Relaxed surfaces of Sr2Sn (Pnma)

Miller indices refer to the conventional cell with roughly a = 8.4 Å, b = 5.3 Å, c = 10.1 Å. A slab's termination, or an adsorbate's site, needn't be the most stable one. Unless it was free, the lattice is the bulk crystal's, which may come from another functional.

A (001) slab (8 Sn and 16 Sr atoms), relaxed in r2SCAN+rVV10:
24
Lattice="5.3635 0 0 0 8.3668 0 0 0 34.132" pbc="T T F"
Sr 4.023 0.25 7.906
Sn 1.341 1.998 8.632
Sr 1.341 5.329 8.663
Sr 4.023 2.947 10.346
Sn 4.023 6.298 10.491
Sr 1.341 0.107 11.372
Sr 1.341 4.287 12.756
Sn 4.023 2.061 13.543
Sr 4.023 7.02 13.776
Sr 1.341 1.279 15.327
Sn 1.341 6.261 15.589
Sr 4.023 3.992 16.392
Sr 4.023 8.175 17.74
Sn 1.341 2.077 18.543
Sr 1.341 5.463 18.805
Sr 4.023 2.836 20.356
Sn 4.023 6.245 20.589
Sr 1.341 0.104 21.376
Sr 1.341 4.291 22.76
Sn 4.023 2.114 23.641
Sr 4.023 7.13 23.786
Sr 1.341 1.146 25.469
Sn 1.341 6.182 25.5
Sr 4.023 4.433 26.226

A (100) slab (8 Sn and 16 Sr atoms), relaxed in r2SCAN+rVV10:
24
Lattice="5.3635 0 0 0 10.0538 0 0 0 31.793" pbc="T T F"
Sr 1.341 6.832 8.046
Sr 1.341 0.827 8.532
Sn 4.023 8.771 9.28
Sn 1.341 3.846 9.794
Sr 4.023 5.544 10.495
Sr 4.023 1.684 11.378
Sr 1.341 8.135 11.881
Sr 1.341 4.178 13.12
Sn 1.341 0.933 13.752
Sn 4.023 6.089 13.863
Sr 4.023 9.291 14.636
Sr 4.023 3.184 15.749
Sr 1.341 6.869 16.044
Sr 1.341 0.763 17.157
Sn 1.341 3.964 17.93
Sn 4.023 9.121 18.041
Sr 4.023 5.876 18.673
Sr 4.023 1.918 19.912
Sr 1.341 8.37 20.415
Sr 1.341 4.509 21.298
Sn 4.023 6.208 21.999
Sn 1.341 1.282 22.513
Sr 4.023 9.226 23.261
Sr 4.023 3.222 23.747

A (210) slab (16 Sn and 32 Sr atoms), relaxed in r2SCAN+rVV10:
48
Lattice="10.0538 0 0 0 13.6042 0 0 0 26.9609" pbc="T T F"
Sn 1.18 0.295 7.89
Sn 3.847 7.097 7.89
Sr 3.234 3.744 7.966
Sr 1.793 10.546 7.966
Sr 0.67 6.791 8.186
Sr 4.357 13.593 8.186
Sr 9.199 2.775 8.283
Sr 5.881 9.577 8.283
Sn 6.107 2.496 9.432
Sr 6.665 5.975 9.366
Sn 8.974 9.298 9.432
Sr 8.416 12.777 9.366
Sn 0.913 4.485 10.665
Sn 4.114 11.287 10.665
Sr 1.759 1.101 11.124
Sr 3.268 7.903 11.124
Sr 4.157 4.112 11.658
Sr 0.87 10.914 11.658
Sr 5.692 0.308 11.969
Sr 9.389 7.11 11.969
Sr 8.218 3.252 12.294
Sr 6.863 10.054 12.294
Sn 6.193 6.541 12.755
Sn 8.888 13.343 12.755
Sn 3.861 1.917 14.206
Sn 1.166 8.719 14.206
Sr 1.836 5.207 14.667
Sr 3.191 12.009 14.667
Sr 0.665 1.349 14.992
Sr 4.362 8.151 14.992
Sr 5.897 4.346 15.303
Sr 9.184 11.149 15.303
Sr 6.786 0.556 15.837
Sr 8.295 7.358 15.837
Sn 9.14 3.973 16.295
Sn 5.94 10.775 16.295
Sn 3.947 5.963 17.529
Sn 1.08 12.765 17.529
Sr 3.389 2.483 17.595
Sr 1.638 9.285 17.595
Sr 0.854 5.683 18.678
Sr 4.172 12.485 18.678
Sr 9.384 1.668 18.775
Sr 5.697 8.47 18.775
Sr 6.82 4.715 18.995
Sr 8.261 11.517 18.995
Sn 6.207 1.362 19.071
Sn 8.874 8.164 19.071

A (111) slab (12 Sn and 24 Sr atoms), relaxed in r2SCAN+rVV10:
36
Lattice="9.9384 0 0 2.8946 11.0212 0 0 0 27.9112" pbc="T T F"
Sr 10.234 10.106 8.198
Sr 8.851 4.083 8.421
Sr 11.622 6.635 8.541
Sn 8.466 7.308 9.382
Sn 6.661 1.922 9.496
Sr 3.448 0.781 9.919
Sr 5.109 4.841 9.873
Sn 3.089 9.195 10.107
Sn 1.795 3.768 10.251
Sr 9.622 1.27 11.069
Sr 5.975 8.273 11.463
Sr 9.693 9.393 11.765
Sr 2.405 6.556 12.068
Sr 8.711 5.16 12.341
Sr 6.014 2.311 12.625
Sn 5.368 5.519 13.339
Sn 6.793 10.892 13.493
Sr 2.278 2.96 13.684
Sr 3.511 9.911 14.227
Sn 8.934 1.979 14.418
Sn 10.36 7.353 14.572
Sr 9.713 10.561 15.286
Sr 7.017 7.712 15.57
Sr 3.384 6.315 15.843
Sr 6.035 3.479 16.147
Sr 9.752 4.598 16.448
Sr 3.211 0.579 16.842
Sn 3.994 9.104 17.66
Sn 2.7 3.676 17.804
Sr 9.385 1.069 17.993
Sr 10.618 8.03 18.038
Sn 9.066 10.949 18.415
Sn 7.262 5.563 18.529
Sr 4.106 6.237 19.37
Sr 6.876 8.788 19.49
Sr 5.493 2.765 19.713

A (102) slab (12 Sn and 24 Sr atoms), relaxed in r2SCAN+rVV10:
36
Lattice="5.3635 0 0 0 19.5216 0 0 0 28.2623" pbc="T T F"
Sr 1.341 17.441 7.785
Sr 4.023 1.004 8.405
Sr 4.023 9.365 8.516
Sr 4.023 5.267 9.149
Sn 1.341 7.512 9.584
Sn 4.023 17.333 9.606
Sn 1.341 2.441 9.812
Sn 4.023 12.188 10.274
Sr 1.341 14.255 10.39
Sr 1.341 10.526 11.163
Sr 1.341 18.75 11.542
Sr 4.023 2.165 11.929
Sr 1.341 5.204 11.969
Sr 4.023 8.059 12.457
Sr 4.023 16.067 12.767
Sr 4.023 12.222 13.539
Sn 4.023 4.871 13.887
Sn 1.341 14.632 14.102
Sn 4.023 19.234 14.16
Sn 1.341 9.473 14.375
Sr 1.341 2.121 14.723
Sr 1.341 17.799 15.495
Sr 1.341 6.285 15.805
Sr 4.023 9.14 16.293
Sr 1.341 12.178 16.334
Sr 4.023 15.115 16.721
Sr 4.023 3.818 17.099
Sr 4.023 0.088 17.872
Sn 1.341 2.156 17.988
Sn 4.023 11.903 18.45
Sn 4.023 6.831 18.678
Sn 1.341 16.532 18.656
Sr 1.341 9.077 19.113
Sr 1.341 4.978 19.747
Sr 1.341 13.34 19.857
Sr 4.023 16.425 20.477

A (112) slab (16 Sn and 32 Sr atoms), relaxed in r2SCAN+rVV10:
48
Lattice="9.9384 0 0 -4.1492 13.5142 0 0 0 27.4133" pbc="T T F"
Sr -1.232 6.046 7.584
Sn 0.729 0.122 8.08
Sn 6.639 3.633 8.185
Sr 5.622 10.547 8.176
Sr 3.379 2.563 8.295
Sr 1.429 8.628 8.523
Sr 7.289 0.195 8.703
Sr -0.716 12.019 8.853
Sn 1.721 5.458 9.347
Sr -0.305 2.887 9.443
Sr 5.082 6.305 9.365
Sn -1.772 8.812 9.527
Sn 3.126 10.591 10.529
Sr 6.144 3.133 11.337
Sn 4.004 0.649 11.372
Sr -3.458 13.113 11.497
Sr -1.236 6.058 11.74
Sr 2.465 7.507 11.897
Sr 5.948 9.193 12.016
Sr 2.355 3.624 12.249
Sr -0.203 10.423 12.308
Sr 2.749 13.092 12.835
Sn 9.037 2.329 12.872
Sn 5.342 5.983 12.94
Sn 0.447 7.531 14.473
Sn -3.248 11.186 14.541
Sr 3.04 0.422 14.578
Sr 5.992 3.091 15.105
Sr 3.434 9.89 15.164
Sr -0.159 4.321 15.397
Sr 3.324 6.007 15.516
Sr 7.025 7.456 15.674
Sr 9.248 0.401 15.916
Sn 1.785 12.865 16.041
Sr -0.355 10.381 16.077
Sn 2.663 2.923 16.884
Sn 7.561 4.703 17.886
Sr 0.707 7.209 18.049
Sr 6.094 10.627 17.971
Sn 4.068 8.056 18.066
Sr 6.506 1.495 18.561
Sr -1.5 13.32 18.71
Sr 4.36 4.887 18.891
Sr 2.41 10.952 19.119
Sr 0.167 2.967 19.237
Sn -0.849 9.881 19.228
Sn 5.06 13.392 19.333
Sr 7.021 7.469 19.83
